Relaxed surfaces of Ba3Ta5O15 (P4/mbm)

Miller indices refer to the conventional cell with roughly a = 12.7 Å, c = 4.0 Å. A slab's termination, or an adsorbate's site, needn't be the most stable one. Unless it was free, the lattice is the bulk crystal's, which may come from another functional.

A (210) slab (12 Ba, 60 O and 20 Ta atoms), relaxed in r2SCAN with the first 37 atoms held:
92
Lattice="3.9824 0 0 0 28.2566 0 0 0 27.0695" pbc="T T F"
Ba 0 0.957 11.884
Ba 0 5.651 11.928
O 1.991 7.626 11.906
Ta 1.991 13.789 11.913
O 0 19.78 11.928
Ta 1.991 19.78 11.928
O 0 25.728 11.898
Ta 1.991 25.77 11.944
O 1.991 3.677 11.951
Ba 0 10.346 11.972
O 0 13.831 11.959
O 1.991 17.975 12.736
Ba 0 22.649 12.885
O 1.991 27.449 12.949
O 1.991 15.331 13.188
O 1.991 24.549 13.518
O 1.991 12.562 13.551
O 1.991 20.739 13.657
O 1.991 1.729 13.795
O 0 7.709 13.843
O 1.991 5.674 13.903
Ta 1.991 7.721 13.904
O 1.991 9.713 13.872
O 0 3.737 13.986
Ta 1.991 3.675 13.998
Ta 1.991 16.97 14.415
O 0 16.923 14.457
O 0 0 14.754
Ta 1.991 0 14.754
Ba 0 14.128 14.754
O 0 11.333 15.051
Ta 1.991 11.287 15.093
O 0 24.52 15.522
Ta 1.991 24.581 15.51
O 1.991 18.544 15.636
Ta 1.991 20.536 15.604
O 1.991 22.583 15.605
O 1.991 16.881 7.911
O 1.991 13.116 8.063
O 1.991 23.825 8.064
O 0 18.79 8.171
O 1.991 2.394 8.324
O 1.991 20.763 8.304
O 0 15.056 8.436
Ta 1.991 18.819 8.383
Ta 1.991 15.036 8.475
O 0 0.227 8.59
Ta 1.991 0.546 8.938
O 0 11.331 9.001
Ba 0 25.282 9.018
Ta 1.991 11.466 9.071
Ta 1.991 22.436 9.274
O 0 22.58 9.525
O 1.991 9.518 9.566
O 1.991 5.574 9.808
Ta 1.991 3.573 9.93
O 0 7.589 9.912
O 0 3.561 9.988
Ta 1.991 7.599 9.982
O 1.991 27.147 10.084
O 1.991 18.591 10.218
O 1.991 15.096 10.367
O 1.991 1.506 10.527
O 1.991 24.294 10.696
O 1.991 12.049 10.857
O 1.991 21.52 11.122
Ba 0 16.835 11.233
O 0 20.58 15.615
O 1.991 26.505 15.555
O 1.991 7.579 15.897
O 1.991 15.738 15.911
O 1.991 3.769 16.005
O 1.991 12.912 16.252
O 1.991 0.508 16.761
O 1.991 10.309 16.853
Ba 0 26.85 17.241
O 0 2.316 17.344
Ta 1.991 2.436 17.319
Ba 0 17.709 17.38
Ta 1.991 8.391 17.52
O 0 14.605 17.464
O 1.991 20.71 17.528
O 1.991 24.703 17.474
Ba 0 22.525 17.56
Ta 1.991 14.691 17.767
O 0 8.704 17.856
Ba 0 11.806 18.046
Ba 0 5.204 18.089
O 1.991 6.87 18.592
O 1.991 16.358 18.563
O 1.991 3.473 18.829
O 1.991 13.3 18.987

A (201) slab (24 Ba, 120 O and 40 Ta atoms), relaxed in r2SCAN with the first 70 atoms held:
184
Lattice="12.6367 0 0 0 14.9373 0 0 0 29.3667" pbc="T T F"
O 0.863 3.806 12.261
O 5.456 11.275 12.261
O 6.403 3.638 12.368
O 12.552 11.106 12.368
O 10.004 7.203 12.474
O 8.951 14.672 12.474
O 3.555 2.971 12.788
Ta 11.669 3.031 12.75
O 2.763 10.439 12.788
Ta 7.286 10.499 12.75
Ba 0 6.37 12.999
O 6.318 6.37 12.999
O 0 13.839 12.999
Ba 6.318 13.839 12.999
Ta 5.351 2.242 13.247
O 9.873 2.301 13.21
Ta 0.968 9.71 13.247
O 9.082 9.77 13.21
O 2.633 5.538 13.524
O 3.685 13.006 13.524
O 0.085 1.634 13.63
O 6.233 9.103 13.63
O 7.181 1.466 13.736
O 11.774 8.935 13.736
Ba 8.457 4.561 14.139
Ba 10.498 12.03 14.139
O 4.542 0.693 14.223
Ta 9.011 0.782 14.167
O 1.776 8.162 14.223
Ta 9.944 8.251 14.167
O 11.652 4.143 14.403
O 7.303 11.612 14.403
O 1.975 0.035 14.638
O 4.343 7.504 14.638
Ta 6.318 7.432 14.683
O 8.294 7.36 14.729
O 10.661 14.829 14.729
Ta 0 14.901 14.683
O 5.334 3.252 14.964
O 0.984 10.721 14.964
O 10.861 6.702 15.143
O 8.094 14.171 15.143
Ba 2.139 2.835 15.227
Ta 2.693 6.614 15.199
Ba 4.18 10.303 15.227
Ta 3.625 14.082 15.199
O 0.863 5.93 15.63
O 5.456 13.398 15.63
O 6.403 5.761 15.737
O 12.552 13.23 15.737
O 8.951 1.858 15.843
O 10.004 9.327 15.843
Ta 11.669 5.154 16.119
Ta 7.286 12.623 16.119
O 3.555 5.094 16.157
O 2.763 12.563 16.157
O 0 1.025 16.368
Ba 6.318 1.025 16.368
Ba 0 8.494 16.368
O 6.318 8.494 16.368
Ta 5.351 4.365 16.616
O 9.873 4.425 16.579
Ta 0.968 11.834 16.616
O 9.082 11.893 16.579
O 3.685 0.192 16.893
O 2.633 7.661 16.893
O 0.085 3.758 16.999
O 6.233 11.227 16.999
O 7.181 3.589 17.105
O 11.774 11.058 17.105
O 3.072 3.363 7.371
O 4.096 8.673 7.48
O 2.111 10.927 7.662
O 7.104 9.128 8.235
O 10.848 2.093 8.319
Ba 3.954 5.903 8.434
O 1.248 6.437 8.362
Ta 0.427 10.341 8.424
O 5.163 13.767 8.419
O 0.829 1.624 8.598
Ba 12.292 4.429 8.603
Ta 2.58 2.299 8.725
Ta 3.141 9.551 8.7
Ba 2.642 13.308 8.682
O 6.449 1.403 8.831
O 12.129 8.822 9.014
Ba 6.561 11.663 8.98
O 9.943 4.919 9.233
O 3.608 0.84 9.334
O 9.002 12.208 9.423
Ta 11.651 0.983 9.512
Ba 8.419 2.773 9.626
O 6.314 4.428 9.563
O 12.472 11.667 9.592
Ta 5.569 0.13 9.716
Ta 7.411 8.199 9.713
Ta 0.947 7.603 9.758
O 9.193 7.619 9.794
O 2.941 8.028 9.831
O 10.052 14.92 9.851
O 3.889 10.874 10.005
O 2.507 3.484 10.122
O 0.182 14.353 10.102
O 5.999 7.051 10.169
O 11.852 6.607 10.343
O 7.165 14.102 10.377
Ta 10.03 6.006 10.729
Ta 9.029 13.495 10.736
Ba 10.445 9.968 10.762
O 11.729 2.086 10.979
O 1.782 6.05 10.99
O 7.358 9.587 10.965
O 4.355 13.519 10.951
Ta 6.3 5.19 11.218
O 1.925 12.638 11.238
O 4.323 5.297 11.27
O 8.242 5.377 11.328
Ta 12.62 12.825 11.337
O 10.693 12.69 11.48
O 5.287 1.092 11.617
O 0.922 8.604 11.647
Ta 2.604 4.568 11.838
Ta 3.705 11.927 11.783
O 10.81 4.556 11.875
O 8.12 12.022 11.922
Ba 2.534 0.465 12.001
Ba 4.044 7.924 12.065
Ba 10.362 14.408 17.302
Ba 8.853 6.93 17.366
O 1.802 10.311 17.444
O 4.492 2.84 17.492
Ta 8.922 2.827 17.529
Ta 10.023 10.406 17.584
O 11.605 6.303 17.749
O 7.241 13.729 17.719
O 4.374 9.643 17.887
O 1.924 2.018 18.038
Ta 6.302 9.508 18.03
O 10.641 2.098 18.097
Ta 12.618 2.205 18.149
O 8.244 9.695 18.129
O 8.1 1.345 18.377
O 5.411 5.309 18.388
O 10.673 8.814 18.416
O 1.04 12.746 18.402
Ta 3.712 1.389 18.637
Ta 2.711 8.838 18.631
Ba 4.127 12.365 18.605
O 5.533 0.789 19.024
O 0.847 8.231 18.989
O 12.318 0.345 19.198
O 8.825 3.911 19.245
O 6.5 7.979 19.264
O 10.208 11.459 19.362
O 3.733 7.413 19.516
O 9.259 14.305 19.536
O 2.874 14.714 19.573
Ta 7.265 14.73 19.609
Ba 2.101 4.623 19.741
Ta 11.887 7.266 19.651
Ta 1.092 14.134 19.653
O 12.632 2.968 19.803
O 6.154 10.666 19.775
Ta 5.333 6.413 19.855
O 2.684 10.125 19.944
O 9.927 6.556 20.033
O 3.625 2.476 20.133
Ba 0.243 10.67 20.387
O 5.81 13.511 20.353
O 0.131 5.993 20.536
Ta 8.899 5.096 20.642
Ba 8.961 9.025 20.685
Ta 9.46 12.782 20.666
Ba 5.974 2.967 20.764
O 7.148 5.771 20.768
Ba 10.272 1.492 20.933
O 11.481 8.566 20.948
Ta 6.746 11.992 20.943
O 7.566 0.958 21.004
O 4.53 5.302 21.048
O 0.786 13.204 21.132
O 8.429 11.406 21.705
O 10.414 13.66 21.886
O 9.39 4.032 21.995

A (110) slab (12 Ba, 60 O and 20 Ta atoms), relaxed in r2SCAN:
92
Lattice="3.9824 0 0 0 17.871 0 0 0 33.671" pbc="T T F"
Ba 0 0.174 7.858
O 1.991 1.76 8.507
O 1.991 13.4 8.611
O 1.991 6.703 8.708
O 0 15.404 8.892
O 0 11.469 9.03
Ta 1.991 11.537 9.28
Ta 1.991 15.197 9.282
O 1.991 17.164 9.382
Ba 0 5.052 9.494
O 1.991 9.612 9.535
Ta 1.991 7.784 10.191
O 0 1.063 10.37
Ta 1.991 1.32 10.35
O 0 7.784 10.407
O 1.991 3.139 10.878
O 1.991 5.908 11.109
O 1.991 11.882 11.084
O 1.991 14.929 11.091
O 1.991 0.513 12.292
O 1.991 8.431 12.34
O 0 4.433 12.375
Ta 1.991 4.494 12.383
O 0 13.398 12.355
Ba 0 10.254 12.458
Ta 1.991 13.375 12.505
Ba 0 16.496 12.656
O 1.991 11.943 13.748
O 1.991 3.103 13.834
O 1.991 14.813 13.757
O 1.991 5.778 13.889
Ta 1.991 7.723 14.138
O 0 1.104 14.208
Ta 1.991 1.197 14.171
O 0 7.774 14.22
O 1.991 17.183 14.908
O 1.991 9.57 14.958
Ba 0 4.434 15.369
O 0 11.464 15.714
Ta 1.991 11.475 15.69
O 0 15.299 15.701
Ta 1.991 15.266 15.703
O 1.991 1.807 16.147
O 1.991 7.098 16.176
O 1.991 13.378 16.313
Ba 0 8.91 16.83
Ba 0 17.846 16.841
O 1.991 4.443 17.358
O 1.991 10.743 17.524
O 1.991 16.033 17.495
O 0 2.529 17.957
Ta 1.991 2.539 17.981
Ta 1.991 6.331 17.968
O 0 6.363 17.97
Ba 0 13.369 18.302
O 1.991 0.634 18.713
O 1.991 8.248 18.763
O 0 10.039 19.463
Ta 1.991 10.132 19.5
O 0 16.709 19.451
Ta 1.991 16.659 19.533
O 1.991 12.038 19.837
O 1.991 14.714 19.782
O 1.991 3.007 19.923
O 1.991 5.878 19.914
Ba 0 7.56 21.015
Ba 0 1.319 21.213
Ta 1.991 4.439 21.166
O 0 4.462 21.316
O 0 13.368 21.296
Ta 1.991 13.429 21.288
O 1.991 17.367 21.331
O 1.991 9.448 21.379
O 1.991 2.947 22.587
O 1.991 5.994 22.58
O 1.991 14.843 22.562
O 1.991 12.075 22.793
O 0 9.998 23.301
Ta 1.991 10.255 23.321
O 0 16.72 23.264
Ta 1.991 16.72 23.48
O 1.991 0.677 24.136
Ba 0 13.988 24.177
O 1.991 8.229 24.289
Ta 1.991 2.602 24.391
Ta 1.991 6.261 24.389
O 0 2.534 24.641
O 0 6.469 24.779
O 1.991 15.638 24.963
O 1.991 4.465 25.06
O 1.991 10.695 25.164
Ba 0 9.11 25.813

A (100) slab (6 Ba, 30 O and 10 Ta atoms), relaxed in r2SCAN with the first 18 atoms held:
46
Lattice="3.9824 0 0 0 12.6367 0 0 0 29.2281" pbc="T T F"
O 1.991 1.776 12.318
Ta 1.991 9.944 12.422
O 0 10.004 12.439
O 1.991 11.774 13.231
O 1.991 6.233 13.43
Ba 0 4.18 13.594
O 0 0.984 14.088
Ta 1.991 0.968 14.148
O 1.991 9.082 14.218
O 1.991 2.763 15.01
O 0 7.303 15.14
Ta 1.991 7.286 15.08
Ba 0 10.498 15.634
O 1.991 12.552 15.798
O 1.991 5.456 15.997
Ta 1.991 3.625 16.806
O 0 3.685 16.789
O 1.991 8.094 16.911
O 1.991 9.929 8.051
O 0 11.797 8.746
Ta 1.991 11.568 8.835
Ba 0 8.381 9.249
O 1.991 6.601 9.438
O 1.991 0.981 9.538
O 0 2.653 10.543
Ta 1.991 2.595 10.604
O 1.991 10.978 10.61
Ta 1.991 6.344 11.263
O 1.991 4.372 11.385
O 0 6.358 11.407
O 1.991 8.36 11.367
Ba 0 12.626 11.456
O 0 0.04 17.821
Ba 0 6.307 17.772
O 1.991 10.691 17.843
O 1.991 2.041 17.861
Ta 1.991 0.026 17.965
O 1.991 4.66 18.619
Ta 1.991 8.914 18.624
O 0 8.972 18.685
O 1.991 7.299 19.69
O 1.991 0.283 19.791
Ba 0 2.062 19.98
Ta 1.991 5.25 20.393
O 0 5.479 20.483
O 1.991 3.61 21.177

A (111) slab (18 Ba, 90 O and 30 Ta atoms), relaxed in r2SCAN with the first 56 atoms held:
138
Lattice="13.2494 0 0 1.197 13.1952 0 0 0 27.2382" pbc="T T F"
O 2.537 4.844 11.537
O 12.277 8.686 11.537
O 6.866 0.221 11.573
O 10.855 3.864 11.8
Ba 6.869 8.229 11.8
O 4.829 10.462 11.8
Ba 2.789 12.695 11.8
O 1.595 7.508 12.028
O 5.925 2.884 12.063
O 10.631 12.237 12.063
Ta 3.308 6.527 12.297
Ta 14.022 9.302 12.297
O 1.121 2.603 12.578
O 5.053 5.49 12.56
O 9.916 7.479 12.578
O 13.148 11.134 12.56
Ta 6.799 4.558 12.854
Ta 12.377 12.957 12.854
O 10.176 1.433 13.026
O 8.373 3.407 13.026
Ba 12.895 5.728 13.032
O 4.571 0.711 13.145
O 4.312 8.016 13.075
O 2.347 10.167 13.075
O 8.344 11.086 13.145
O 12.893 0.432 13.619
Ba 3.632 3.318 13.619
Ta 10.257 3.318 13.619
O 7.621 6.203 13.619
Ta 4.231 9.915 13.619
Ba 10.855 9.915 13.619
O 2.693 5.924 14.094
O 13.367 8.745 14.094
Ba 7.618 0.908 14.207
O 12.141 3.228 14.212
O 10.338 5.202 14.212
O 6.115 9.663 14.163
O 4.15 11.814 14.163
Ta 0.465 2.077 14.384
Ta 9.334 6.873 14.384
O 2.211 1.145 14.678
O 6.143 4.033 14.66
O 8.563 8.696 14.678
O 11.794 12.351 14.66
Ta 3.957 0.108 14.941
Ta 7.689 10.528 14.941
O 1.34 3.751 15.175
O 11.08 7.593 15.175
O 6.866 12.323 15.21
O 9.658 2.771 15.438
Ba 5.672 7.135 15.438
O 3.632 9.369 15.438
Ba 1.592 11.602 15.438
O 4.728 1.791 15.701
O 13.647 6.414 15.666
O 9.434 11.144 15.701
O 3.919 6.124 7.706
O 1 10.57 7.693
O 12.083 0.059 8.172
O 12.145 4.958 8.223
Ba 1.178 6.033 8.415
O 2.85 8.379 8.41
O 6.439 6.438 8.669
Ta 4.622 7.448 8.727
Ta 2.241 10.095 8.859
O 2.273 3.844 9.018
O 11.28 8.609 8.962
O 9.369 4.629 9.089
O 5.411 9.28 9.086
Ba 11.96 11.092 9.069
O 3.594 11.357 9.295
O 11.062 2.534 9.353
Ba 4.767 4.143 9.446
Ta 12.344 1.184 9.505
Ta 8.09 5.922 9.473
O 5.964 1.902 9.634
O 9.678 12.402 9.602
Ta 11.415 4.504 9.81
O 0.915 1.509 9.933
O 8.783 7.52 9.994
Ta 5.439 10.97 10.112
Ba 8.591 1.917 10.365
O 7.283 10.81 10.449
O 5.457 12.854 10.413
O 13.238 4.191 10.533
O 11.306 6.261 10.549
O 4.137 6.946 10.45
O 1.278 9.972 10.451
Ta 10.695 8.128 10.596
Ta 1.714 3.216 10.671
O 11.827 0.14 10.961
O 3.439 2.26 11.012
O 7.331 5.224 10.999
O 9.815 9.869 10.999
Ta 9.001 11.664 11.143
Ta 5.201 1.222 11.187
Ta 2.087 5.389 15.952
Ta 12.755 8.192 15.961
O 11.937 10.037 16.135
O 3.89 4.377 16.299
O 9.022 6.289 16.306
O 13.248 2.151 16.425
O 3.165 6.916 16.624
O 1.127 9.154 16.614
O 7.215 2.21 16.723
Ta 5.587 3.41 16.662
Ta 11.06 11.746 16.668
Ba 11.974 4.583 16.833
O 7.201 9.99 16.804
O 4.689 12.868 16.841
O 8.924 0.31 17.009
Ta 9.163 2.275 17.124
Ta 2.857 8.708 17.412
Ta 12.504 0.801 17.52
Ba 2.451 2.26 17.639
Ta 7.811 5.602 17.636
Ba 9.617 8.668 17.618
O 12.798 12.287 17.554
O 1.585 4.837 17.704
O 7.079 7.399 17.742
O 12.169 7.813 17.719
O 2.16 13.127 17.675
O 10.928 1.988 17.834
Ba 6.048 0.062 17.87
O 8.928 3.982 17.976
O 6.08 4.84 18.028
O 4.955 2.474 18.166
O 2.708 10.546 18.225
O 4.66 8.386 18.252
O 10.624 10.95 18.262
Ta 6.367 9.321 18.371
Ta 3.861 12.108 18.38
O 5.466 11.028 18.71
O 2.049 7.958 18.873
Ba 13.241 9.918 18.886
Ba 3.727 5.862 18.954
O 7.602 9.298 19.642
O 2.847 0.116 19.671

A (110) slab with N added as an adsorbate (12 Ba, 1 N, 60 O and 20 Ta atoms), relaxed in RPBE with the first 62 atoms held:
93
Lattice="8.0689 0 0 0 18.1418 0 0 0 26.1762" pbc="T T F"
O 2.017 10.859 6.784
O 6.052 10.859 6.784
Ba 0 9.234 7.278
Ba 4.034 9.234 7.278
O 2.017 13.742 7.969
O 6.052 13.742 7.969
O 2.017 7.039 8.082
O 6.052 7.039 8.082
Ta 2.017 11.842 8.376
Ta 6.052 11.842 8.376
O 0 15.698 8.435
O 4.034 15.698 8.435
O 0 11.676 8.531
O 4.034 11.676 8.531
Ta 2.017 15.585 8.672
Ta 6.052 15.585 8.672
O 2.017 17.612 8.866
O 6.052 17.612 8.866
Ba 0 5.072 9.004
Ba 4.034 5.072 9.004
O 2.017 9.692 9.244
O 6.052 9.692 9.244
O 0 7.81 9.881
Ta 2.017 7.845 9.857
O 4.034 7.81 9.881
Ta 6.052 7.845 9.857
O 0 1.032 9.991
Ta 2.017 1.041 10.016
O 4.034 1.032 9.991
Ta 6.052 1.041 10.016
O 2.017 3.014 10.147
O 6.052 3.014 10.147
O 2.017 5.78 10.484
O 6.052 5.78 10.484
O 2.017 12.162 10.481
O 6.052 12.162 10.481
O 2.017 15.202 10.494
O 6.052 15.202 10.494
O 2.017 0.314 11.838
O 6.052 0.314 11.838
O 0 4.269 11.838
Ta 2.017 4.336 11.838
O 4.034 4.269 11.838
Ta 6.052 4.336 11.838
O 2.017 8.438 11.838
O 6.052 8.438 11.838
Ba 0 10.361 11.838
Ba 4.034 10.361 11.838
Ta 2.017 13.46 11.838
Ta 6.052 13.46 11.838
O 0 13.684 11.838
O 4.034 13.684 11.838
Ba 0 16.566 11.838
Ba 4.034 16.566 11.838
O 2.017 5.78 13.192
O 6.052 5.78 13.192
O 2.017 12.162 13.196
O 6.052 12.162 13.196
O 2.017 15.202 13.182
O 6.052 15.202 13.182
O 2.017 3.014 13.529
O 6.052 3.014 13.529
O 4.024 7.758 13.741
Ta 1.958 1.028 13.791
Ta 6.052 7.794 13.85
O 8.062 7.842 13.832
Ta 2.004 7.766 13.853
O 3.835 1.223 14.343
O 0.142 1.299 14.294
O 2.032 9.67 14.402
O 6.002 9.653 14.415
O 1.944 17.43 14.619
Ta 5.85 1.362 14.677
Ba 4.105 4.927 14.788
Ba 7.93 4.034 14.897
Ta 2.088 15.446 15.023
Ta 6.148 15.544 15.041
O 8.046 11.524 15.095
O 4.019 11.561 15.126
O 5.995 17.447 15.052
Ta 1.944 11.689 15.301
Ta 5.979 11.779 15.332
O 3.948 15.568 15.315
O 8.04 15.567 15.302
O 5.941 7.105 15.645
O 2.105 7.135 15.659
O 1.955 13.608 15.677
O 6 13.656 15.751
N 6.023 2.371 16.136
Ba 4.018 9.104 16.406
Ba 8.024 9.095 16.412
O 1.978 10.772 16.913
O 6.045 10.813 16.915

A (110) slab with N added as an adsorbate (12 Ba, 1 N, 60 O and 20 Ta atoms), relaxed in RPBE with the first 62 atoms held:
93
Lattice="8.0689 0 0 0 18.1418 0 0 0 26.1762" pbc="T T F"
O 2.017 10.859 6.784
O 6.052 10.859 6.784
Ba 0 9.234 7.278
Ba 4.034 9.234 7.278
O 2.017 13.742 7.969
O 6.052 13.742 7.969
O 2.017 7.039 8.082
O 6.052 7.039 8.082
Ta 2.017 11.842 8.376
Ta 6.052 11.842 8.376
O 0 15.698 8.435
O 4.034 15.698 8.435
O 0 11.676 8.531
O 4.034 11.676 8.531
Ta 2.017 15.585 8.672
Ta 6.052 15.585 8.672
O 2.017 17.612 8.866
O 6.052 17.612 8.866
Ba 0 5.072 9.004
Ba 4.034 5.072 9.004
O 2.017 9.692 9.244
O 6.052 9.692 9.244
O 0 7.81 9.881
Ta 2.017 7.845 9.857
O 4.034 7.81 9.881
Ta 6.052 7.845 9.857
O 0 1.032 9.991
Ta 2.017 1.041 10.016
O 4.034 1.032 9.991
Ta 6.052 1.041 10.016
O 2.017 3.014 10.147
O 6.052 3.014 10.147
O 2.017 5.78 10.484
O 6.052 5.78 10.484
O 2.017 12.162 10.481
O 6.052 12.162 10.481
O 2.017 15.202 10.494
O 6.052 15.202 10.494
O 2.017 0.314 11.838
O 6.052 0.314 11.838
O 0 4.269 11.838
Ta 2.017 4.336 11.838
O 4.034 4.269 11.838
Ta 6.052 4.336 11.838
O 2.017 8.438 11.838
O 6.052 8.438 11.838
Ba 0 10.361 11.838
Ba 4.034 10.361 11.838
Ta 2.017 13.46 11.838
Ta 6.052 13.46 11.838
O 0 13.684 11.838
O 4.034 13.684 11.838
Ba 0 16.566 11.838
Ba 4.034 16.566 11.838
O 2.017 5.78 13.192
O 6.052 5.78 13.192
O 2.017 12.162 13.196
O 6.052 12.162 13.196
O 2.017 15.202 13.182
O 6.052 15.202 13.182
O 2.017 3.014 13.529
O 6.052 3.014 13.529
O 0.151 0.757 13.312
O 8.061 7.809 13.741
Ta 1.999 7.82 13.846
O 4.025 7.829 13.838
Ta 6.019 7.818 13.844
Ta 6.763 1.271 14.232
O 1.992 9.674 14.434
O 6.04 9.682 14.427
Ta 1.629 1.5 14.791
Ba 3.906 4.438 14.762
Ba 8.025 5.058 14.821
O 6.003 17.676 14.83
Ta 6.12 15.648 14.985
Ta 2.099 15.67 14.994
O 1.979 17.635 14.992
O 4.02 11.696 15.104
O 8.056 11.705 15.113
O 4.003 15.726 15.203
O 8.008 15.727 15.217
Ta 1.939 11.929 15.317
Ta 5.975 11.907 15.308
N 7.956 1.998 15.559
O 1.917 7.086 15.629
O 6.16 7.106 15.632
O 1.972 13.811 15.745
O 6.004 13.798 15.72
O 2.882 2.246 15.91
Ba 3.995 9.241 16.366
Ba 8.036 9.224 16.355
O 2.006 10.936 16.882
O 6.025 10.922 16.88

A (101) slab with Ba6Ta4O16 beyond the crystal's formula (21 Ba, 91 O and 29 Ta atoms), relaxed in r2SCAN:
141
Lattice="12.6367 0 0 0 13.2494 0 0 0 28.7774" pbc="T T F"
O 1.405 3.317 8
Ba 3.979 2.424 8.179
Ba 12.537 1.11 8.389
O 10.017 1.848 8.469
O 6.968 6.283 8.634
O 6.295 1.021 8.889
O 2.477 0.409 9.079
O 0.334 5.976 9.285
Ba 8.029 12.181 9.402
O 12.041 12.075 9.505
Ta 1.065 4.177 9.587
O 6.031 3.634 9.688
O 9.15 4.416 9.696
O 2.738 5.258 9.684
Ta 7.339 4.977 9.79
Ba 1.783 10.805 9.848
O 11.866 3.423 9.898
Ta 1.895 7.089 9.887
O 5.692 10.982 9.864
Ta 9.994 2.597 10.115
Ba 6.125 8.304 10.228
O 8.552 9.599 10.193
Ta 6.313 1.714 10.608
O 4.343 1.824 10.629
O 1.892 2.668 10.589
O 8.277 1.867 10.733
O 0.625 8.318 10.677
Ta 2.668 0.813 10.934
O 10.917 0.999 10.867
O 3.409 7.659 10.907
Ba 11.024 6.03 11.094
O 0.923 0.074 11.349
Ta 11.635 12.448 11.306
O 7.024 5.864 11.381
O 3.584 12.339 11.359
O 6.393 13.239 11.446
O 9.873 11.64 11.5
Ta 5.391 11.489 11.612
O 0.851 4.888 11.793
Ba 3.938 4.231 11.924
O 0.041 10.877 11.87
Ta 8.954 9.82 11.968
O 10.201 3.446 12.129
O 7.228 10.89 12.138
O 10.729 8.945 12.201
O 4.657 9.768 12.161
O 6.17 2.684 12.449
Ba 0.02 2.386 12.494
O 8.016 8.195 12.541
Ta 0.059 9.034 12.522
O 2.022 9.318 12.637
O 2.752 1.397 12.915
Ta 3.588 8.186 12.913
Ba 8.577 0.233 13.139
O 12.556 7.177 13.115
O 5.41 7.327 13.053
O 2.723 6.456 13.311
O 11.587 13.131 13.26
O 9.01 5.606 13.382
Ta 7.246 6.485 13.377
Ta 0.949 5.547 13.613
O 5.129 11.985 13.705
Ba 2.123 11.844 13.765
O 11.757 4.77 13.93
Ta 9.916 3.909 13.988
O 6.264 4.949 14.014
O 1.828 3.809 14.148
O 8.983 10.476 14.052
O 8.287 2.869 14.243
Ta 6.318 2.992 14.389
O 0 9.617 14.389
Ba 6.318 9.617 14.389
O 4.35 3.116 14.535
O 10.808 2.176 14.629
O 3.654 8.758 14.725
O 6.373 1.035 14.763
O 0.879 1.215 14.848
Ta 2.721 2.076 14.79
Ba 10.514 7.391 15.013
O 7.508 7.249 15.073
Ta 11.688 0.438 15.164
O 3.627 0.379 15.395
Ta 5.39 12.749 15.401
O 1.05 6.104 15.518
O 9.914 12.779 15.466
Ba 4.059 5.752 15.639
O 7.227 11.908 15.725
O 0.081 12.058 15.663
O 9.884 4.588 15.863
Ta 9.049 11.048 15.864
O 10.615 9.916 16.141
O 4.621 11.04 16.237
O 6.467 3.301 16.328
Ba 12.617 3.599 16.284
Ta 12.578 10.2 16.256
O 2.436 2.539 16.648
O 5.409 8.344 16.639
O 7.98 9.467 16.617
O 1.908 10.29 16.577
Ta 3.683 9.414 16.81
Ba 8.699 1.754 16.853
O 12.596 8.358 16.907
O 11.786 1.097 16.984
Ta 7.246 7.745 17.166
O 6.244 5.995 17.332
O 2.763 7.594 17.277
O 5.613 0.121 17.397
O 11.713 5.91 17.429
O 9.053 6.896 17.418
Ta 1.002 6.786 17.471
Ba 1.613 13.204 17.683
Ta 9.968 5.172 17.844
O 1.72 4.986 17.91
O 9.228 11.575 17.87
O 4.36 4.118 18.044
O 8.294 4.161 18.148
O 12.012 10.916 18.1
O 10.745 3.317 18.189
Ta 6.324 4.271 18.17
Ba 6.512 10.93 18.549
O 4.084 9.636 18.584
Ta 2.643 3.388 18.662
O 0.771 2.562 18.879
O 6.945 8.253 18.913
Ba 10.854 8.429 18.93
Ta 10.741 12.145 18.89
Ta 5.298 1.008 18.987
O 9.899 0.727 19.093
O 3.487 1.569 19.081
O 6.606 2.351 19.09
Ta 11.572 1.808 19.191
O 0.596 7.159 19.272
Ba 4.608 7.053 19.375
O 12.303 0.008 19.492
O 10.16 5.576 19.698
O 6.341 4.964 19.888
O 5.669 12.952 20.143
O 2.62 4.137 20.308
Ba 0.1 4.875 20.389
Ba 8.658 3.561 20.599
O 11.232 2.668 20.777
